Relaxed structures: P63/mmc Mg(0001) on Fm-3m Pb(111)

9 cells of Mg(0001) on 7 of Pb(111), with [1-210] along [2-31]; the film is strained by −1.5% and −1.5% in the plane and +0.8% along its normal. The learned potential PET-MAD placed the film on the substrate, for up to three pairs of terminations. DFT then relaxed up to 6 Å on each side of the interface, with the rest of the substrate held and the rest of the film rigid, and the same atoms of each slab alone.

The interface (Mg45Pb35), relaxed in r2SCAN+rVV10:
80
Lattice="-1.7545 9.1168 0 -7.0181 -6.0779 0 0 0 38.4" pbc="T T F"
Pb -7.007 -4.05 6.902
Pb -5.252 -1.01 6.902
Pb -1.743 -1.01 6.902
Pb -7.007 2.028 6.902
Pb -3.497 2.028 6.902
Pb -5.252 5.067 6.902
Pb -1.743 5.067 6.902
Pb -7.017 -6.076 9.658
Pb -5.262 -3.037 9.658
Pb -7.017 0.002 9.658
Pb -3.508 0.002 9.658
Pb -5.262 3.041 9.658
Pb -1.753 3.041 9.658
Pb -3.508 6.08 9.658
Pb -7.018 -2.026 12.582
Pb -3.509 -2.026 12.582
Pb -5.264 1.013 12.582
Pb -1.754 1.013 12.582
Pb -7.018 4.052 12.582
Pb -3.509 4.052 12.582
Pb -1.754 7.091 12.582
Pb -5.216 -1.034 15.347
Pb -7.005 1.985 15.394
Pb -1.762 4.952 15.368
Pb -6.968 -4.101 15.469
Pb -1.79 -1.035 15.475
Pb -3.471 1.99 15.455
Pb -5.235 5.049 15.546
Pb -6.955 -0.093 18.114
Pb -4.863 -2.752 18.422
Pb -3.594 0.336 18.434
Pb -5.723 3.001 18.436
Pb -1.154 2.826 18.498
Pb -3.271 5.515 18.459
Pb -2.048 8.608 18.464
Mg -4.033 -1.153 21.14
Mg -1.682 0.903 21.067
Mg -4.602 1.892 21.13
Mg -7.49 2.924 21.136
Mg -2.28 3.973 21.145
Mg -5.181 4.955 21.057
Mg -6.368 -3.147 21.151
Mg -6.935 -0.111 21.198
Mg -2.83 6.988 21.158
Mg -5.771 -1.464 23.717
Mg -3.429 0.562 23.699
Mg -6.354 1.575 23.713
Mg -1.096 2.587 23.707
Mg -4.02 3.598 23.688
Mg -6.936 4.613 23.686
Mg -1.673 5.629 23.721
Mg -4.599 6.633 23.692
Mg -2.253 8.677 23.704
Mg -6.35 -3.149 26.274
Mg -4.011 -1.123 26.274
Mg -6.935 -0.11 26.274
Mg -1.671 0.903 26.274
Mg -4.595 1.916 26.274
Mg -7.52 2.929 26.274
Mg -2.256 3.942 26.274
Mg -5.18 4.955 26.274
Mg -2.841 6.981 26.274
Mg -5.763 -1.459 28.887
Mg -3.424 0.567 28.887
Mg -6.348 1.58 28.887
Mg -1.085 2.592 28.887
Mg -4.009 3.605 28.887
Mg -6.933 4.618 28.887
Mg -1.669 5.631 28.887
Mg -4.594 6.644 28.887
Mg -2.254 8.67 28.887
Mg -6.348 -3.148 31.523
Mg -4.009 -1.122 31.523
Mg -6.933 -0.109 31.523
Mg -1.67 0.904 31.523
Mg -4.594 1.917 31.523
Mg -7.518 2.93 31.523
Mg -2.255 3.943 31.523
Mg -5.179 4.956 31.523
Mg -2.84 6.982 31.523

The strained slab of P63/mmc Mg(0001) alone (Mg45), relaxed in r2SCAN+rVV10:
45
Lattice="-1.7545 9.1168 0 -7.0181 -6.0779 0 0 0 24" pbc="T T F"
Mg -6.353 -3.15 6.755
Mg -4.013 -1.125 6.758
Mg -6.939 -0.112 6.756
Mg -1.674 0.902 6.767
Mg -4.6 1.913 6.753
Mg -7.523 2.927 6.756
Mg -2.259 3.94 6.757
Mg -5.184 4.952 6.756
Mg -2.844 6.979 6.758
Mg -5.768 -1.466 9.391
Mg -3.428 0.558 9.393
Mg -6.352 1.57 9.391
Mg -1.088 2.586 9.39
Mg -4.014 3.597 9.39
Mg -6.937 4.612 9.389
Mg -1.674 5.624 9.392
Mg -4.598 6.636 9.391
Mg -2.258 8.662 9.394
Mg -6.354 -3.153 11.998
Mg -4.014 -1.127 11.998
Mg -6.939 -0.114 11.998
Mg -1.675 0.898 11.998
Mg -4.599 1.911 11.998
Mg -7.524 2.924 11.998
Mg -2.26 3.937 11.998
Mg -5.184 4.95 11.998
Mg -2.845 6.976 11.998
Mg -5.767 -1.464 14.611
Mg -3.428 0.562 14.611
Mg -6.352 1.575 14.611
Mg -1.088 2.588 14.611
Mg -4.013 3.601 14.611
Mg -6.937 4.614 14.611
Mg -1.673 5.627 14.611
Mg -4.597 6.64 14.611
Mg -2.258 8.666 14.611
Mg -6.352 -3.152 17.247
Mg -4.013 -1.126 17.247
Mg -6.937 -0.113 17.247
Mg -1.674 0.9 17.247
Mg -4.598 1.913 17.247
Mg -7.522 2.926 17.247
Mg -2.258 3.939 17.247
Mg -5.183 4.952 17.247
Mg -2.843 6.978 17.247
